Relaxed structures: I4/mcm Hf2Ge(112) on F-43m ZnS(110)

2 cells of Hf2Ge(112) on 5 of ZnS(110), with [11-1] along [001]; the film is strained by +2.1% and +0.5% in the plane and −0.5% along its normal. The learned potential PET-MAD placed the film on the substrate, for up to three pairs of terminations. DFT then relaxed up to 6 Å on each side of the interface, with the rest of the substrate held and the rest of the film rigid, and the same atoms of each slab alone.

The interface (24 Ge, 48 Hf, 50 S and 50 Zn atoms), relaxed in r2SCAN+rVV10:
172
Lattice="0 5.3705 0 -18.9875 0 0 0 0 44.8" pbc="T T F"
S -15.192 4.121 6.823
S -11.394 4.121 6.823
S -7.597 4.121 6.823
S -3.799 4.121 6.823
S -0.002 4.121 6.823
Zn -17.092 3.067 7.388
Zn -13.294 3.067 7.388
Zn -9.497 3.067 7.388
Zn -5.699 3.067 7.388
Zn -1.902 3.067 7.388
Zn -15.188 5.366 8.763
Zn -11.391 5.366 8.763
Zn -7.593 5.366 8.763
Zn -3.796 5.366 8.763
Zn 0.002 5.366 8.763
S -17.088 1.343 8.864
S -13.29 1.343 8.864
S -9.493 1.343 8.864
S -5.695 1.343 8.864
S -1.898 1.343 8.864
S -15.189 4.047 10.721
S -11.391 4.047 10.721
S -7.594 4.047 10.721
S -3.796 4.047 10.721
S 0.001 4.047 10.721
Zn -17.087 2.696 10.771
Zn -13.29 2.696 10.771
Zn -9.493 2.696 10.771
Zn -5.695 2.696 10.771
Zn -1.898 2.696 10.771
Zn -15.19 0 12.641
Zn -11.393 0 12.641
Zn -7.595 0 12.641
Zn -3.797 0 12.641
Zn 0 0 12.641
S -17.089 1.343 12.641
S -13.291 1.343 12.641
S -9.494 1.343 12.641
S -5.696 1.343 12.641
S -1.899 1.343 12.641
Zn -17.089 2.685 14.54
Zn -13.291 2.685 14.54
Zn -9.494 2.685 14.54
Zn -5.696 2.685 14.54
Zn -1.899 2.685 14.54
S -15.19 4.028 14.54
S -11.393 4.028 14.54
S -7.595 4.028 14.54
S -3.797 4.028 14.54
S 0 4.028 14.54
Zn -15.19 0 16.439
Zn -11.393 0 16.439
Zn -7.595 0 16.439
Zn -3.797 0 16.439
Zn 0 0 16.439
S -17.089 1.343 16.439
S -13.291 1.343 16.439
S -9.494 1.343 16.439
S -5.696 1.343 16.439
S -1.899 1.343 16.439
Zn -17.089 2.685 18.337
Zn -13.291 2.685 18.337
Zn -9.494 2.685 18.337
Zn -5.696 2.685 18.337
Zn -1.899 2.685 18.337
S -15.19 4.028 18.337
S -11.393 4.028 18.337
S -7.595 4.028 18.337
S -3.797 4.028 18.337
S 0 4.028 18.337
Zn -15.213 0.025 20.229
Zn -3.775 0.025 20.229
S -13.284 1.307 20.189
S -9.494 1.279 20.194
S -5.705 1.306 20.189
Zn -11.396 5.358 20.206
Zn -7.592 5.358 20.206
S -17.117 1.352 20.271
S -1.871 1.351 20.271
Zn 0 5.31 20.366
S -11.323 3.882 21.999
S -7.665 3.881 21.999
Zn -9.494 2.477 22.145
Zn -13.287 2.64 22.064
Zn -5.702 2.639 22.065
S -3.882 4.05 22.096
S -15.107 4.051 22.097
Zn -17.058 2.735 22.161
Zn -1.931 2.734 22.161
S -0.001 4.03 22.409
S -12.925 1.295 23.936
S -6.064 1.294 23.936
S -16.352 1.562 24.021
S -2.637 1.561 24.021
Zn -11.356 4.878 23.983
Zn -7.634 4.878 23.983
S -9.495 1.14 24.109
Zn -14.941 5.06 24.223
Zn -4.047 5.059 24.222
Zn -0.001 4.839 24.736
Hf -14.355 2.548 25.557
Hf -4.634 2.548 25.557
Ge -11.911 3.939 26.143
Ge -7.079 3.939 26.143
Hf -11.091 1.312 26.17
Hf -7.899 1.312 26.169
Ge -16.677 3.958 26.2
Ge -2.313 3.959 26.2
Hf -17.487 1.292 26.269
Hf -1.503 1.292 26.27
Hf -14.271 5.334 27.023
Hf -4.719 5.334 27.022
Hf -9.495 3.865 27.723
Hf -0.001 3.857 27.749
Hf -12.791 2.559 28.442
Hf -6.199 2.559 28.443
Ge -11.861 5.253 28.447
Ge -7.129 5.253 28.446
Hf -15.732 2.551 28.464
Hf -3.259 2.551 28.463
Ge -16.627 5.224 28.47
Ge -2.363 5.224 28.47
Hf -9.495 1.304 29.101
Hf -0.001 1.286 29.134
Hf -14.246 5.162 30.044
Hf -4.744 5.162 30.044
Ge -16.617 1.2 30.749
Ge -11.867 1.202 30.746
Ge -7.124 1.2 30.749
Ge -2.373 1.202 30.746
Hf -17.528 3.887 30.746
Hf -8.035 3.887 30.746
Hf -10.957 3.891 30.751
Hf -1.463 3.891 30.751
Hf -14.242 2.611 31.456
Hf -4.748 2.611 31.456
Hf -9.498 1.086 32.319
Hf -0.004 1.086 32.319
Ge -16.614 2.503 33.023
Ge -11.87 2.5 33.025
Ge -7.12 2.503 33.023
Ge -2.377 2.5 33.025
Hf -15.704 5.192 33.028
Hf -12.781 5.188 33.022
Hf -6.21 5.192 33.028
Hf -3.288 5.188 33.022
Hf -9.497 3.905 33.682
Hf -0.004 3.905 33.682
Hf -14.242 2.391 34.666
Hf -4.749 2.391 34.666
Hf -17.528 1.137 35.297
Hf -10.957 1.134 35.295
Hf -8.034 1.137 35.297
Hf -1.463 1.134 35.295
Ge -16.603 3.845 35.287
Ge -11.882 3.843 35.287
Ge -7.109 3.845 35.287
Ge -2.388 3.843 35.287
Hf -14.243 5.2 36.204
Hf -4.749 5.2 36.204
Hf -9.495 3.619 36.748
Hf -0.002 3.619 36.748
Hf -15.842 2.367 37.476
Hf -12.642 2.363 37.476
Hf -6.349 2.367 37.476
Hf -3.148 2.363 37.476
Ge -16.628 5.077 37.699
Ge -11.854 5.077 37.703
Ge -7.134 5.077 37.699
Ge -2.36 5.077 37.703
Hf -9.493 0.988 38.037
Hf 0 0.988 38.037

The strained slab of I4/mcm Hf2Ge(112) alone (24 Ge and 48 Hf atoms), relaxed in r2SCAN+rVV10:
72
Lattice="0 5.3705 0 -18.9875 0 0 0 0 25.6" pbc="T T F"
Hf -14.243 2.475 6.675
Hf -4.749 2.475 6.675
Ge -16.619 3.8 6.877
Ge -11.866 3.8 6.877
Ge -7.125 3.8 6.877
Ge -2.372 3.8 6.877
Hf -17.391 1.123 7.208
Hf -11.092 1.123 7.209
Hf -7.897 1.123 7.208
Hf -1.599 1.123 7.209
Hf -14.242 5.222 7.893
Hf -4.748 5.222 7.893
Hf -9.495 3.744 8.494
Hf -0.001 3.744 8.494
Hf -15.71 2.402 9.371
Hf -12.774 2.402 9.37
Hf -6.216 2.402 9.371
Hf -3.28 2.402 9.37
Ge -16.617 5.071 9.404
Ge -11.867 5.071 9.405
Ge -7.124 5.071 9.404
Ge -2.373 5.071 9.405
Hf -9.495 1.171 10.008
Hf -0.002 1.171 10.008
Hf -14.243 5.019 10.991
Hf -4.749 5.019 10.991
Ge -16.618 1.049 11.659
Ge -7.124 1.049 11.659
Ge -11.867 1.052 11.657
Ge -2.373 1.052 11.657
Hf -17.529 3.737 11.656
Hf -10.957 3.74 11.662
Hf -8.035 3.737 11.656
Hf -1.463 3.74 11.662
Hf -14.242 2.461 12.366
Hf -4.749 2.461 12.366
Hf -9.498 0.935 13.229
Hf -0.004 0.935 13.229
Ge -11.871 2.35 13.936
Ge -2.377 2.35 13.936
Ge -16.614 2.353 13.933
Ge -7.12 2.353 13.933
Hf -15.704 5.041 13.938
Hf -12.782 5.038 13.933
Hf -6.21 5.041 13.938
Hf -3.288 5.038 13.933
Hf -9.498 3.755 14.592
Hf -0.004 3.755 14.592
Hf -14.243 2.24 15.576
Hf -4.749 2.24 15.576
Hf -17.528 0.987 16.207
Hf -10.957 0.983 16.206
Hf -8.034 0.987 16.207
Hf -1.463 0.983 16.206
Ge -16.603 3.695 16.197
Ge -11.882 3.693 16.197
Ge -7.109 3.695 16.197
Ge -2.389 3.693 16.197
Hf -14.243 5.049 17.114
Hf -4.749 5.049 17.114
Hf -9.496 3.469 17.659
Hf -0.002 3.469 17.659
Hf -15.842 2.216 18.387
Hf -12.642 2.212 18.386
Hf -6.349 2.216 18.387
Hf -3.148 2.212 18.386
Ge -16.628 4.926 18.61
Ge -11.854 4.926 18.614
Ge -7.134 4.926 18.61
Ge -2.36 4.926 18.614
Hf -9.493 0.837 18.947
Hf 0 0.837 18.947

The interface (24 Ge, 48 Hf, 50 S and 50 Zn atoms), relaxed in r2SCAN+rVV10:
172
Lattice="0 5.3705 0 -18.9875 0 0 0 0 44.8" pbc="T T F"
S -15.192 4.121 6.975
S -11.394 4.121 6.975
S -7.597 4.121 6.975
S -3.799 4.121 6.975
S -0.002 4.121 6.975
Zn -17.092 3.067 7.541
Zn -13.294 3.067 7.541
Zn -9.497 3.067 7.541
Zn -5.699 3.067 7.541
Zn -1.902 3.067 7.541
Zn -15.188 5.366 8.916
Zn -11.391 5.366 8.916
Zn -7.593 5.366 8.916
Zn -3.796 5.366 8.916
Zn 0.002 5.366 8.916
S -17.088 1.343 9.017
S -13.29 1.343 9.017
S -9.493 1.343 9.017
S -5.695 1.343 9.017
S -1.898 1.343 9.017
Zn -17.087 2.696 10.923
Zn -13.29 2.696 10.923
Zn -9.493 2.696 10.923
Zn -5.695 2.696 10.923
Zn -1.898 2.696 10.923
S -15.189 4.047 10.874
S -11.391 4.047 10.874
S -7.594 4.047 10.874
S -3.796 4.047 10.874
S 0.001 4.047 10.874
Zn -15.19 0 12.794
Zn -11.393 0 12.794
Zn -7.595 0 12.794
Zn -3.797 0 12.794
Zn 0 0 12.794
S -17.089 1.343 12.794
S -13.291 1.343 12.794
S -9.494 1.343 12.794
S -5.696 1.343 12.794
S -1.899 1.343 12.794
Zn -17.089 2.685 14.693
Zn -13.291 2.685 14.693
Zn -9.494 2.685 14.693
Zn -5.696 2.685 14.693
Zn -1.899 2.685 14.693
S -15.19 4.028 14.693
S -11.393 4.028 14.693
S -7.595 4.028 14.693
S -3.797 4.028 14.693
S 0 4.028 14.693
Zn -15.19 0 16.592
Zn -11.393 0 16.592
Zn -7.595 0 16.592
Zn -3.797 0 16.592
Zn 0 0 16.592
S -17.089 1.343 16.592
S -13.291 1.343 16.592
S -9.494 1.343 16.592
S -5.696 1.343 16.592
S -1.899 1.343 16.592
Zn -17.089 2.685 18.49
Zn -13.291 2.685 18.49
Zn -9.494 2.685 18.49
Zn -5.696 2.685 18.49
Zn -1.899 2.685 18.49
S -15.19 4.028 18.49
S -11.393 4.028 18.49
S -7.595 4.028 18.49
S -3.797 4.028 18.49
S 0 4.028 18.49
Zn -15.191 0.05 20.348
S -5.697 1.243 20.307
S -17.114 1.323 20.337
S -13.268 1.322 20.337
Zn -11.341 0.01 20.409
Zn -0.053 0.01 20.409
S -9.444 1.333 20.379
S -1.949 1.333 20.378
Zn -7.575 5.278 20.483
Zn -3.819 5.278 20.483
Zn -17.206 2.824 22.06
Zn -13.177 2.823 22.061
Zn -5.697 2.471 22.173
Zn -9.39 2.752 22.208
Zn -2.005 2.752 22.208
S -15.191 4.017 22.246
S -7.441 4.005 22.434
S -3.953 4.007 22.434
S -11.325 4.112 22.36
S -0.071 4.111 22.36
S -17.131 1.477 23.938
S -13.255 1.477 23.941
S -8.956 1.391 24.011
S -2.45 1.392 24.009
Zn -15.194 0.221 24.082
S -5.703 1.148 24.33
Zn -9.336 4.68 24.724
Zn -2.078 4.678 24.721
Zn -18.619 4.821 24.741
Zn -11.781 4.82 24.742
Hf -5.704 3.874 24.76
Hf -15.196 3.084 24.928
Hf -10.504 2.027 25.866
Hf -0.906 2.027 25.866
Hf -7.298 0.939 26.313
Hf -4.111 0.938 26.313
Ge -7.955 3.538 26.354
Ge -3.454 3.538 26.356
Hf -16.661 0.723 26.493
Hf -13.735 0.723 26.495
Ge -17.486 3.385 26.458
Ge -12.91 3.385 26.46
Hf -10.486 4.839 27.255
Hf -0.923 4.839 27.254
Hf -15.199 3.334 28.048
Hf -5.705 3.469 27.993
Hf -18.479 2.083 28.718
Hf -11.918 2.082 28.719
Hf -8.968 2.141 28.664
Hf -2.441 2.14 28.665
Ge -17.557 4.762 28.732
Ge -12.839 4.762 28.732
Ge -8.056 4.839 28.664
Ge -3.353 4.839 28.664
Hf -15.198 0.79 29.439
Hf -5.705 0.9 29.4
Hf -10.443 4.716 30.311
Hf -0.967 4.716 30.31
Ge -17.57 0.756 30.997
Ge -12.827 0.753 31
Ge -8.076 0.756 30.997
Ge -3.333 0.753 31
Hf -16.66 3.445 31.002
Hf -13.738 3.441 30.997
Hf -7.166 3.445 31.002
Hf -4.244 3.441 30.997
Hf -10.451 2.165 31.706
Hf -0.958 2.165 31.706
Hf -15.201 0.64 32.57
Hf -5.707 0.64 32.57
Ge -17.58 2.05 33.265
Ge -12.818 2.05 33.262
Ge -8.086 2.05 33.265
Ge -3.324 2.05 33.262
Hf -18.486 4.732 33.254
Hf -11.912 4.73 33.255
Hf -8.992 4.732 33.254
Hf -2.418 4.73 33.255
Hf -15.2 3.471 33.99
Hf -5.706 3.471 33.99
Hf -10.452 1.933 34.878
Hf -0.959 1.933 34.878
Hf -16.667 0.676 35.53
Hf -13.73 0.676 35.525
Hf -7.173 0.676 35.53
Hf -4.236 0.676 35.525
Ge -17.586 3.382 35.553
Ge -12.814 3.381 35.552
Ge -8.092 3.382 35.553
Ge -3.32 3.381 35.552
Hf -10.454 4.74 36.385
Hf -0.961 4.74 36.385
Hf -15.199 3.388 37.045
Hf -5.706 3.388 37.045
Hf -18.443 1.864 37.675
Hf -11.961 1.862 37.673
Hf -8.95 1.864 37.675
Hf -2.467 1.862 37.673
Ge -17.571 4.561 37.872
Ge -12.826 4.558 37.87
Ge -8.077 4.561 37.872
Ge -3.332 4.558 37.87

The strained slab of I4/mcm Hf2Ge(112) alone (24 Ge and 48 Hf atoms), relaxed in r2SCAN+rVV10:
72
Lattice="0 5.3705 0 -18.9875 0 0 0 0 25.92" pbc="T T F"
Hf -15.2 3.588 6.551
Hf -5.706 3.588 6.551
Hf -10.453 2.086 7.442
Hf -0.959 2.086 7.442
Ge -17.625 3.463 7.63
Ge -12.775 3.463 7.63
Ge -8.131 3.463 7.63
Ge -3.281 3.463 7.63
Hf -16.657 0.824 7.979
Hf -13.743 0.824 7.979
Hf -7.163 0.824 7.979
Hf -4.249 0.824 7.979
Hf -10.453 4.862 8.723
Hf -0.959 4.862 8.723
Hf -15.2 3.368 9.429
Hf -5.706 3.368 9.429
Hf -18.474 2.109 10.138
Hf -11.926 2.109 10.139
Hf -8.98 2.109 10.138
Hf -2.432 2.109 10.139
Ge -17.558 4.78 10.189
Ge -12.842 4.78 10.188
Ge -8.064 4.78 10.189
Ge -3.348 4.78 10.188
Hf -15.2 0.848 10.9
Hf -5.706 0.848 10.9
Hf -10.453 4.719 11.787
Hf -0.959 4.719 11.787
Ge -17.572 0.746 12.469
Ge -12.828 0.743 12.471
Ge -8.078 0.746 12.469
Ge -3.334 0.743 12.471
Hf -16.662 3.435 12.473
Hf -13.739 3.431 12.468
Hf -7.168 3.435 12.473
Hf -4.245 3.431 12.468
Hf -10.453 2.155 13.178
Hf -0.959 2.155 13.178
Hf -15.202 0.629 14.041
Hf -5.709 0.629 14.041
Ge -17.581 2.04 14.736
Ge -12.819 2.039 14.734
Ge -8.088 2.04 14.736
Ge -3.326 2.039 14.734
Hf -18.488 4.722 14.726
Hf -11.913 4.72 14.727
Hf -8.994 4.722 14.726
Hf -2.42 4.72 14.727
Hf -15.201 3.461 15.461
Hf -5.707 3.461 15.461
Hf -10.454 1.923 16.35
Hf -0.96 1.923 16.35
Hf -16.668 0.666 17.001
Hf -13.731 0.666 16.997
Hf -7.175 0.666 17.001
Hf -4.237 0.666 16.997
Ge -17.587 3.372 17.024
Ge -12.815 3.371 17.023
Ge -8.094 3.372 17.024
Ge -3.321 3.371 17.023
Hf -10.456 4.73 17.857
Hf -0.962 4.73 17.857
Hf -15.201 3.378 18.516
Hf -5.707 3.378 18.516
Hf -18.445 1.854 19.147
Hf -11.962 1.852 19.145
Hf -8.951 1.854 19.147
Hf -2.468 1.852 19.145
Ge -12.828 4.548 19.342
Ge -3.334 4.548 19.342
Ge -17.572 4.551 19.343
Ge -8.078 4.551 19.343

The interface (24 Ge, 48 Hf, 50 S and 50 Zn atoms), relaxed in r2SCAN+rVV10:
172
Lattice="0 5.3705 0 -18.9875 0 0 0 0 46.08" pbc="T T F"
S -15.192 4.121 7.09
S -11.394 4.121 7.09
S -7.597 4.121 7.09
S -3.799 4.121 7.09
S -0.002 4.121 7.09
Zn -17.092 3.067 7.655
Zn -13.294 3.067 7.655
Zn -9.497 3.067 7.655
Zn -5.699 3.067 7.655
Zn -1.902 3.067 7.655
Zn -15.188 5.366 9.03
Zn -11.391 5.366 9.03
Zn -7.593 5.366 9.03
Zn -3.796 5.366 9.03
Zn 0.002 5.366 9.03
S -17.088 1.343 9.132
S -13.29 1.343 9.132
S -9.493 1.343 9.132
S -5.695 1.343 9.132
S -1.898 1.343 9.132
Zn -17.087 2.696 11.038
Zn -13.29 2.696 11.038
Zn -9.493 2.696 11.038
Zn -5.695 2.696 11.038
Zn -1.898 2.696 11.038
S -15.189 4.047 10.989
S -11.391 4.047 10.989
S -7.594 4.047 10.989
S -3.796 4.047 10.989
S 0.001 4.047 10.989
Zn -15.19 0 12.908
Zn -11.393 0 12.908
Zn -7.595 0 12.908
Zn -3.797 0 12.908
Zn 0 0 12.908
S -17.089 1.343 12.908
S -13.291 1.343 12.908
S -9.494 1.343 12.908
S -5.696 1.343 12.908
S -1.899 1.343 12.908
Zn -17.089 2.685 14.807
Zn -13.291 2.685 14.807
Zn -9.494 2.685 14.807
Zn -5.696 2.685 14.807
Zn -1.899 2.685 14.807
S -15.19 4.028 14.807
S -11.393 4.028 14.807
S -7.595 4.028 14.807
S -3.797 4.028 14.807
S 0 4.028 14.807
Zn -15.19 0 16.706
Zn -11.393 0 16.706
Zn -7.595 0 16.706
Zn -3.797 0 16.706
Zn 0 0 16.706
S -17.089 1.343 16.706
S -13.291 1.343 16.706
S -9.494 1.343 16.706
S -5.696 1.343 16.706
S -1.899 1.343 16.706
Zn -17.089 2.685 18.605
Zn -13.291 2.685 18.605
Zn -9.494 2.685 18.605
Zn -5.696 2.685 18.605
Zn -1.899 2.685 18.605
S -15.19 4.028 18.605
S -11.393 4.028 18.605
S -7.595 4.028 18.605
S -3.797 4.028 18.605
S 0 4.028 18.605
Zn -11.423 0.016 20.467
Zn -7.565 0.016 20.467
S -17.075 1.329 20.457
S -13.301 1.349 20.542
S -9.494 1.311 20.489
S -5.686 1.349 20.542
S -1.912 1.329 20.457
Zn -15.186 5.351 20.527
Zn -3.802 5.351 20.527
Zn 0 0.002 20.556
Zn -17.072 2.751 22.302
Zn -1.915 2.751 22.302
S -11.428 3.942 22.302
S -7.559 3.942 22.302
Zn -9.493 2.676 22.356
Zn -13.367 2.607 22.515
Zn -5.62 2.607 22.515
S -15.153 4.047 22.458
S -3.834 4.047 22.458
S 0 4.005 22.461
S -17.108 1.157 23.939
S -1.879 1.157 23.939
Zn -11.482 5.146 24.174
Zn -7.504 5.146 24.175
S -9.493 1.329 24.273
Zn -15.165 5.285 24.501
Zn -3.822 5.286 24.5
S -13.363 1.456 24.573
S -5.625 1.456 24.574
Zn 0 4.923 24.662
Ge -16.516 4.097 26.245
Ge -2.471 4.097 26.244
Hf -17.475 1.457 26.324
Hf -1.512 1.457 26.324
Ge -11.898 4.173 26.348
Ge -7.089 4.173 26.348
Hf -11.053 1.458 26.351
Hf -7.934 1.458 26.351
Hf -14.161 2.544 26.877
Hf -4.827 2.544 26.878
Hf 0 4.25 27.64
Hf -9.494 4.216 27.859
Ge -16.567 2.888 28.514
Ge -2.42 2.888 28.514
Hf -15.703 0.191 28.566
Hf -12.764 0.16 28.61
Hf -6.223 0.16 28.612
Hf -3.285 0.192 28.565
Ge -11.892 2.842 28.576
Ge -7.096 2.842 28.576
Hf -9.494 1.439 29.212
Hf 0 1.441 29.193
Hf -14.246 2.959 30.093
Hf -4.742 2.959 30.092
Ge -16.625 1.547 30.828
Ge -11.861 1.546 30.84
Ge -7.127 1.546 30.841
Ge -2.363 1.547 30.827
Hf -17.52 4.231 30.81
Hf -10.958 4.221 30.831
Hf -8.03 4.221 30.831
Hf -1.468 4.231 30.81
Hf -14.24 0.127 31.539
Hf -4.746 0.127 31.539
Hf -9.495 1.653 32.402
Hf -0.002 1.653 32.402
Ge -16.611 0.235 33.106
Ge -11.868 0.238 33.109
Ge -7.118 0.235 33.106
Ge -2.374 0.238 33.109
Hf -15.701 2.917 33.111
Hf -12.779 2.921 33.106
Hf -6.208 2.917 33.111
Hf -3.285 2.921 33.106
Hf -9.495 4.206 33.772
Hf -0.001 4.206 33.772
Hf -14.241 0.345 34.668
Hf -4.747 0.345 34.668
Hf -17.526 1.616 35.403
Hf -10.954 1.62 35.402
Hf -8.032 1.616 35.403
Hf -1.46 1.62 35.402
Ge -16.605 4.286 35.375
Ge -11.876 4.289 35.375
Ge -7.112 4.286 35.375
Ge -2.382 4.289 35.375
Hf -14.241 2.884 36.123
Hf -4.747 2.884 36.123
Hf -9.493 4.436 36.844
Hf 0.001 4.436 36.844
Hf -15.712 0.377 37.576
Hf -12.77 0.38 37.573
Hf -6.218 0.377 37.576
Hf -3.276 0.38 37.573
Ge -16.656 3.037 37.867
Ge -11.823 3.041 37.867
Ge -7.163 3.037 37.867
Ge -2.329 3.041 37.867
Hf -9.494 1.663 38.142
Hf 0 1.663 38.142
Hf -14.242 3.04 38.999
Hf -4.748 3.04 38.999

The strained slab of I4/mcm Hf2Ge(112) alone (24 Ge and 48 Hf atoms), relaxed in r2SCAN+rVV10:
72
Lattice="0 5.3705 0 -18.9875 0 0 0 0 25.92" pbc="T T F"
Ge -16.595 4.03 6.543
Ge -11.886 4.03 6.543
Ge -7.102 4.03 6.543
Ge -2.392 4.03 6.543
Hf -17.491 1.367 6.756
Hf -10.991 1.367 6.756
Hf -7.997 1.367 6.756
Hf -1.497 1.367 6.756
Hf -14.241 2.748 7.376
Hf -4.747 2.748 7.376
Hf -9.494 4.184 8.099
Hf 0 4.184 8.099
Hf -15.707 0.147 8.897
Hf -12.774 0.147 8.896
Hf -6.214 0.147 8.897
Hf -3.28 0.147 8.896
Ge -16.621 2.861 8.88
Ge -11.861 2.862 8.88
Ge -7.127 2.861 8.88
Ge -2.367 2.862 8.88
Hf -9.494 1.401 9.544
Hf 0 1.401 9.544
Hf -14.241 2.937 10.425
Hf -4.747 2.937 10.425
Ge -16.62 1.512 11.173
Ge -11.862 1.512 11.172
Ge -7.126 1.512 11.173
Ge -2.368 1.512 11.172
Hf -17.524 4.193 11.168
Hf -10.957 4.194 11.169
Hf -8.03 4.193 11.169
Hf -1.463 4.194 11.169
Hf -14.24 0.102 11.882
Hf -4.746 0.102 11.882
Hf -9.496 1.627 12.745
Hf -0.002 1.627 12.745
Ge -16.612 0.21 13.449
Ge -7.118 0.21 13.449
Hf -12.779 2.895 13.448
Hf -3.285 2.895 13.448
Ge -11.868 0.212 13.452
Ge -2.374 0.212 13.452
Hf -15.701 2.891 13.454
Hf -6.208 2.891 13.454
Hf -9.495 4.18 14.114
Hf -0.001 4.18 14.114
Hf -14.241 0.319 15.011
Hf -4.747 0.319 15.011
Hf -17.526 1.59 15.746
Hf -10.954 1.594 15.745
Hf -8.032 1.59 15.746
Hf -1.46 1.594 15.745
Ge -16.606 4.26 15.717
Ge -11.876 4.263 15.718
Ge -7.112 4.26 15.717
Ge -2.382 4.263 15.718
Hf -14.241 2.858 16.466
Hf -4.747 2.858 16.466
Hf -9.493 4.41 17.187
Hf 0.001 4.41 17.187
Hf -15.712 0.351 17.919
Hf -12.77 0.354 17.916
Hf -6.218 0.351 17.919
Hf -3.276 0.354 17.916
Ge -16.656 3.011 18.21
Ge -11.823 3.015 18.21
Ge -7.163 3.011 18.21
Ge -2.329 3.015 18.21
Hf -9.494 1.637 18.485
Hf 0 1.637 18.485
Hf -14.242 3.014 19.342
Hf -4.748 3.014 19.342
